Relaxed point defects in Lu3AlO6 (R-3)

Each is one defect in a periodic cell, named by the atoms that it adds and removes. Nearby atoms may have rearranged, and its site needn't be the most stable one. Unless it was free, the lattice is the bulk crystal's, which may come from another functional.

One interstitial Zn atom (Al8Lu24O48Zn, charge -1, atomic moments summing to 0.6 μB), relaxed in r2SCAN:
81
Lattice="0 0 -10.4285 -9.06 5.2308 -3.4762 9.06 5.2308 -3.4762" pbc="T T T"
Lu -1.359 8.713 -15.383
O 2.82 8.061 -14.71
O 5.051 6.342 -14.626
Al 0.003 5.262 -13.919
O -1.242 8.707 -13.238
O 7.46 5.45 -13.096
O -1.525 5.457 -12.761
O 0.963 6.482 -12.792
O 0.596 3.86 -12.721
Lu 5.356 5.745 -12.588
Lu -3.71 5.751 -12.573
Lu 2.343 8.225 -12.592
Lu -6.865 4.927 -11.91
Lu -1.414 3.462 -11.849
Lu 2.259 4.955 -11.806
Lu -0.832 7.251 -11.754
O -5.489 6.654 -11.672
O 3.587 6.668 -11.609
O -3.019 7.593 -11.501
O 2.97 2.917 -11.15
O -3.542 3.968 -11.176
O 5.573 3.988 -11.232
O 0.694 8.86 -11.042
Al 4.556 7.829 -10.444
O -1.018 3.897 -9.774
O -6.905 5.03 -9.766
O 1.675 5.029 -9.745
O -0.623 6.722 -9.667
O 0.993 1.276 -9.626
O -3.963 6.413 -9.285
O 5.133 6.386 -9.316
O 3.045 8.015 -9.246
Lu 2.299 2.951 -9.114
Lu 5.951 4.32 -9.114
Lu -3.127 4.372 -9.096
Lu 0.876 8.243 -8.953
Al 0.003 5.178 -8.715
Lu -0.833 2.053 -8.435
Lu -2.292 7.507 -8.372
Lu 3.163 6.028 -8.331
Lu -5.864 6.117 -8.278
O -0.953 9.242 -8.295
O -3.017 2.38 -8.197
O 3.982 4.021 -8.132
O -5.067 4.05 -8.022
O 0.671 3.642 -7.759
O -1.666 5.409 -7.701
O 1.041 6.432 -7.674
O 7.326 5.432 -7.565
Al 0 10.46 -7.146
Al 4.502 2.601 -6.968
Zn 0.003 0.003 -6.81
O -0.906 1.97 -6.292
O 3.517 6.497 -6.269
O -2.863 7.632 -6.297
O -5.51 6.562 -6.19
O 0.609 8.966 -6.144
O 2.965 2.825 -5.839
O -3.572 3.823 -5.808
O 5.42 3.816 -5.77
Lu 0.766 3.149 -5.64
Lu -2.222 5.567 -5.622
Lu 1.407 6.995 -5.636
Lu 6.703 5.581 -5.477
Al 4.483 7.869 -5.238
Lu -5.354 4.723 -4.898
Lu 3.64 4.708 -4.853
Lu -2.364 2.326 -4.801
O -7.527 5.013 -4.821
O 1.492 5.003 -4.656
O -0.553 6.659 -4.718
Al 0.001 0.002 -4.451
O -0.973 4.049 -4.546
O -3.851 6.313 -4.225
O 1.041 1.403 -4.087
O -5.177 4.165 -2.822
O 3.869 4.167 -2.792
O -2.928 2.408 -2.714
Lu 1.482 1.866 -1.996
Al 4.574 2.643 -1.762
O -0.58 1.435 -1.343

One interstitial Zn atom (Al8Lu24O48Zn, charge +1, atomic moments summing to 0.8 μB), loosely relaxed in r2SCAN:
81
Lattice="0 0 -10.4285 -9.06 5.2308 -3.4762 9.06 5.2308 -3.4762" pbc="T T T"
O 0.598 8.996 -16.392
Lu -1.442 8.636 -15.409
O 2.861 8.097 -14.672
O 5.121 6.326 -14.628
O 3.882 4.164 -13.192
O -1.021 9.068 -13.144
O 7.492 5.449 -12.917
O 0.585 3.83 -12.761
O -1.513 5.46 -12.787
O 0.956 6.465 -12.788
Lu 5.354 5.743 -12.567
Lu -3.675 5.764 -12.603
Lu 2.313 8.179 -12.581
Lu -1.413 3.463 -11.855
Lu -6.752 4.896 -11.935
Lu 2.241 4.921 -11.795
Lu -0.825 7.288 -11.774
Al -0.007 10.455 -11.664
O -5.468 6.633 -11.63
O 3.582 6.652 -11.606
O -2.992 7.623 -11.582
O 2.917 2.862 -11.151
O 5.585 3.935 -11.189
O -3.53 3.967 -11.205
O 0.672 8.901 -11.083
Al 4.536 7.842 -10.455
O -1.023 3.922 -9.779
O -7.326 5.041 -9.683
O 1.667 5.016 -9.717
O -0.623 6.758 -9.709
O 0.969 1.248 -9.433
O -3.97 6.421 -9.308
O 5.124 6.401 -9.312
O 3.026 8.042 -9.283
Lu 2.298 2.951 -9.089
Lu -3.151 4.396 -9.127
Lu 5.927 4.367 -9.097
Lu 0.86 8.303 -8.998
Al 0.003 5.223 -8.718
Lu -0.865 2.167 -8.457
Lu -2.292 7.51 -8.373
Lu -5.901 6.103 -8.299
Lu 3.144 6.061 -8.321
O -3.01 2.408 -8.155
O -0.95 9.241 -8.171
O 3.969 4.034 -8.128
O -5.106 4.057 -8.109
O 0.617 3.659 -7.716
O -1.67 5.423 -7.731
O 1.022 6.502 -7.676
O 7.372 5.433 -7.604
Zn 0.006 0.004 -7.135
Al 4.523 2.613 -6.977
O -2.882 7.618 -6.299
O -0.703 1.591 -6.202
O -5.54 6.546 -6.235
O 3.513 6.511 -6.242
O 2.98 2.826 -5.836
O -3.574 3.813 -5.834
O 5.451 3.821 -5.806
Lu -2.231 5.535 -5.653
Lu 0.817 3.141 -5.625
Lu 1.408 6.992 -5.615
Lu 6.762 5.565 -5.52
Al 4.523 7.848 -5.243
Lu -5.353 4.723 -4.903
Lu -2.333 2.303 -4.819
Lu 3.676 4.709 -4.844
O -7.524 5.016 -4.692
O 1.509 5.005 -4.654
O -0.58 6.653 -4.676
O -0.96 4.014 -4.634
O -3.859 6.305 -4.254
O 1.014 1.352 -4.132
Al 0.002 5.238 -3.503
O -2.896 2.391 -2.757
O -5.151 4.157 -2.827
Lu 1.44 1.82 -2.048
Al 4.536 2.622 -1.765
O -0.581 1.437 -1.216
Al 0.002 0.001 -0.08
